Relaxed point defects in Si2SeS3 (C2)

Each is one defect in a periodic cell, named by the atoms that it adds and removes. Nearby atoms may have rearranged, and its site needn't be the most stable one. Unless it was free, the lattice is the bulk crystal's, which may come from another functional.

Se in place of one Si atom (S24Se9Si15, charge +1, atomic moments summing to 0.6 μB), loosely relaxed in r2SCAN+rVV10:
48
Lattice="9.5442 0 -0.0017 0 9.9273 0 -2.4047 0 12.1422" pbc="T T T"
Se 7.45 3.001 0.102
Se 2.145 3.306 0.142
Se 2.662 7.984 0.058
Se 6.899 8.23 0.066
Si 6.016 4.339 1.239
Si 8.357 6.93 1.22
Si 1.234 9.304 1.22
Si 3.602 1.951 1.277
S 2.392 0.666 2.529
S 7.201 5.627 2.513
S 4.844 3.13 2.592
S 0.023 8.125 2.554
Se 1.407 4.46 3.05
S 3.722 6.929 3.382
Se 5.989 9.349 3.468
S 8.314 1.889 3.616
Si 2.51 5.686 4.598
Si 4.785 8.006 4.874
Si 7.146 0.655 4.959
Se 0.025 3.095 5.028
S 3.596 4.301 5.818
S 1.085 6.756 5.803
S 5.791 1.795 6.124
S 6.056 6.781 6.083
S 8.331 9.23 6.064
S 3.542 9.254 6.072
S 1.305 1.701 6.301
S 8.216 4.332 6.366
Si 2.331 7.869 7.137
Si 4.669 5.558 7.153
Si -0.124 0.542 7.384
Si 7.057 2.896 7.412
S 3.446 6.668 8.511
S -1.29 1.719 8.743
Se 5.816 4.291 8.704
Se 1.159 9.119 8.677
S 4.728 0.65 9.643
S 2.341 3.121 9.612
S -0.022 5.611 9.636
S 7.121 8.102 9.563
Si 3.545 1.909 10.949
Si 1.214 4.398 10.933
Si -1.235 6.891 10.906
Si 5.975 9.337 10.916
S 7.019 5.648 12.046
S -2.272 0.657 12.069
S 2.248 0.674 12.099
S 2.496 5.622 12.101

Si in place of one S atom (S23Se8Si17, charge -2), loosely relaxed in r2SCAN+rVV10:
48
Lattice="9.5442 0 -0.0017 0 9.9273 0 -2.4047 0 12.1422" pbc="T T T"
S 4.82 0.823 0.113
Se 8.314 2.372 0.245
Se 2.178 3.368 0.232
S 4.729 5.743 0.165
Si 5.932 4.153 1.005
Si 8.297 6.899 1.117
Si 1.082 9.462 1.128
Si 3.601 1.982 1.377
S 7.22 5.46 2.312
S -0.019 8.07 2.473
S 2.403 0.61 2.551
S 4.813 3.187 2.67
Se 1.12 4.293 3.492
S 3.51 6.765 3.513
Se 5.921 9.232 3.455
S 8.314 1.79 3.572
Si 7.127 0.615 4.895
Si -0.074 2.97 4.922
Si 2.359 5.603 4.885
Si 4.687 7.93 4.863
S 5.788 1.804 6.05
S 6.01 6.722 6.018
S 1.258 1.792 6.1
S 3.505 4.285 6.095
S 8.29 4.303 6.072
S 1.043 6.791 6.071
S 8.298 9.219 6.065
S 3.538 9.257 6.056
Si 7.125 2.963 7.229
Si -0.094 0.622 7.253
Si 4.698 5.596 7.264
Si 2.368 7.96 7.263
S -1.279 1.783 8.602
S 3.554 6.801 8.617
Se 5.922 4.278 8.668
Se 1.15 9.265 8.682
S 7.005 7.998 9.4
S -0.013 5.618 9.627
S 4.503 0.723 9.699
S 2.548 3.295 9.844
Si -1.292 6.944 10.802
Si 5.92 9.404 10.759
Si 1.225 4.495 11.023
Si 3.839 2.231 11.393
Si -2.002 0.885 11.553
S 7.04 5.65 11.973
Se 0.162 8.149 12.052
Se 4.472 8.215 12.101

Si in place of one S atom (S23Se8Si17, charge -1, atomic moments summing to 0.5 μB), loosely relaxed in r2SCAN+rVV10:
48
Lattice="9.5442 0 -0.0017 0 9.9273 0 -2.4047 0 12.1422" pbc="T T T"
S 4.904 0.789 0.124
Se 2.156 3.127 0.052
S 4.564 5.731 0.188
Se 8.252 2.457 0.29
Si 5.862 4.191 0.991
Si 8.322 6.876 1.084
Si 1.144 9.414 1.247
Si 3.632 1.932 1.354
S 7.181 5.489 2.271
S -0.033 8.054 2.488
S 2.466 0.584 2.592
S 4.757 3.209 2.64
Se 1.117 4.294 3.49
S 3.515 6.769 3.515
Se 5.946 9.236 3.474
S 8.311 1.788 3.593
Si 7.13 0.617 4.929
Si -0.069 2.974 4.93
Si 2.36 5.605 4.888
Si 4.696 7.93 4.867
S 6.021 6.72 6.015
S 1.263 1.796 6.106
S 5.801 1.804 6.099
S 3.508 4.285 6.094
S 8.3 4.295 6.098
S 1.043 6.799 6.066
S 8.301 9.229 6.11
S 3.547 9.263 6.052
Si -0.069 0.625 7.281
Si 7.126 2.979 7.275
Si 4.701 5.601 7.256
Si 2.376 7.964 7.251
S -1.232 1.817 8.637
S 3.557 6.807 8.609
Se 5.93 4.311 8.689
Se 1.184 9.275 8.69
S 7.053 8.039 9.367
S 4.536 0.779 9.648
S -0.021 5.628 9.587
S 2.569 3.311 9.799
Si 5.895 9.398 10.65
Si -1.268 6.958 10.783
Si 1.19 4.46 10.963
Si 3.806 2.263 11.362
Si -2.215 0.848 11.805
S 7.126 5.645 11.984
Se 0.16 8.24 12.007
Se 4.514 8.175 12.028

Si in place of one Se atom (S24Se7Si17, charge -2), loosely relaxed in r2SCAN+rVV10:
48
Lattice="9.5442 0 -0.0017 0 9.9273 0 -2.4047 0 12.1422" pbc="T T T"
Se 2.053 3.3 0.007
Se 7.403 3.097 0.086
Se 2.601 7.983 0.09
Si 3.519 1.982 1.14
Si 5.932 4.408 1.237
Si 1.158 9.276 1.224
Si 7.445 7.793 2.115
S 2.349 0.707 2.436
S 4.715 3.153 2.512
S 7.031 5.651 2.604
S -0.045 8.224 2.684
Si 5.951 9.24 3.239
S 8.439 1.828 3.511
Se 1.168 4.309 3.478
S 3.559 6.675 3.5
Si 4.857 7.87 4.741
Si 7.251 0.528 4.751
Si 0.029 2.955 4.897
Si 2.441 5.552 4.891
S 5.937 1.74 5.994
S 6.114 6.658 6.012
S 3.668 9.192 5.963
S 1.367 1.777 6.068
S 3.589 4.23 6.097
S -1.14 4.254 6.095
S 1.144 6.755 6.079
S -1.102 9.214 6.051
Si 0.04 0.589 7.242
Si 7.214 2.904 7.216
Si 4.815 5.542 7.237
Si 2.516 7.933 7.203
S -1.138 1.765 8.599
S 3.673 6.767 8.588
Se 6.018 4.214 8.663
Se 1.312 9.236 8.652
S 7.215 8.162 9.547
S 4.777 0.683 9.637
S 2.379 3.138 9.572
S 0.077 5.707 9.587
Si 3.558 1.928 10.94
Si 1.163 4.384 10.862
Si 5.993 9.285 10.884
Si -1.321 6.779 10.964
S 6.949 5.712 12.049
S -2.394 0.627 12.13
S 2.262 0.685 12.061
S 2.416 5.624 12.054
Se 4.448 8.151 12.06

Si in place of one Se atom (S24Se7Si17, charge -1, atomic moments summing to 0.4 μB), loosely relaxed in r2SCAN+rVV10:
48
Lattice="9.5442 0 -0.0017 0 9.9273 0 -2.4047 0 12.1422" pbc="T T T"
Se 2.051 3.443 0.129
Se 2.636 8.057 0.097
Se 6.775 8.519 0.15
S 9.232 5.978 0.311
Si 3.529 2.083 1.184
Si 5.982 4.388 1.192
Si 1.246 9.424 1.234
Si 8.031 7.363 1.671
S 2.455 0.766 2.484
S 4.826 3.141 2.51
S 7.027 5.612 2.59
S 0.062 8.445 2.714
Si 6.439 8.726 3.331
S 8.396 1.838 3.466
Se 1.126 4.285 3.464
S 3.551 6.597 3.476
Si 7.261 0.509 4.716
Si 4.871 7.724 4.739
Si 0.004 2.914 4.876
Si 2.4 5.512 4.877
S 5.912 1.716 5.918
S 3.728 9.115 5.929
S 1.344 1.676 5.988
S 6.098 6.509 6.024
S 1.12 6.745 6.049
S -1.151 9.17 6.036
S -1.115 4.199 6.136
S 3.508 4.16 6.087
Si 0.027 0.535 7.21
Si 7.193 2.836 7.188
Si 4.747 5.445 7.237
Si 2.517 7.895 7.166
S -1.172 1.685 8.572
Se 5.951 4.105 8.644
S 3.632 6.71 8.57
Se 1.32 9.207 8.616
S 2.264 3.276 9.538
S 4.706 0.733 9.608
S -0.218 5.707 9.747
S 7.045 8.12 9.657
Si 3.481 2.04 10.848
Si 1.122 4.49 10.928
Si 5.92 9.435 10.94
Si -1.397 6.951 11.116
S 2.112 0.829 11.934
S -2.261 0.741 12.034
Se 5.006 3.115 12.118
S 2.469 5.694 12.062
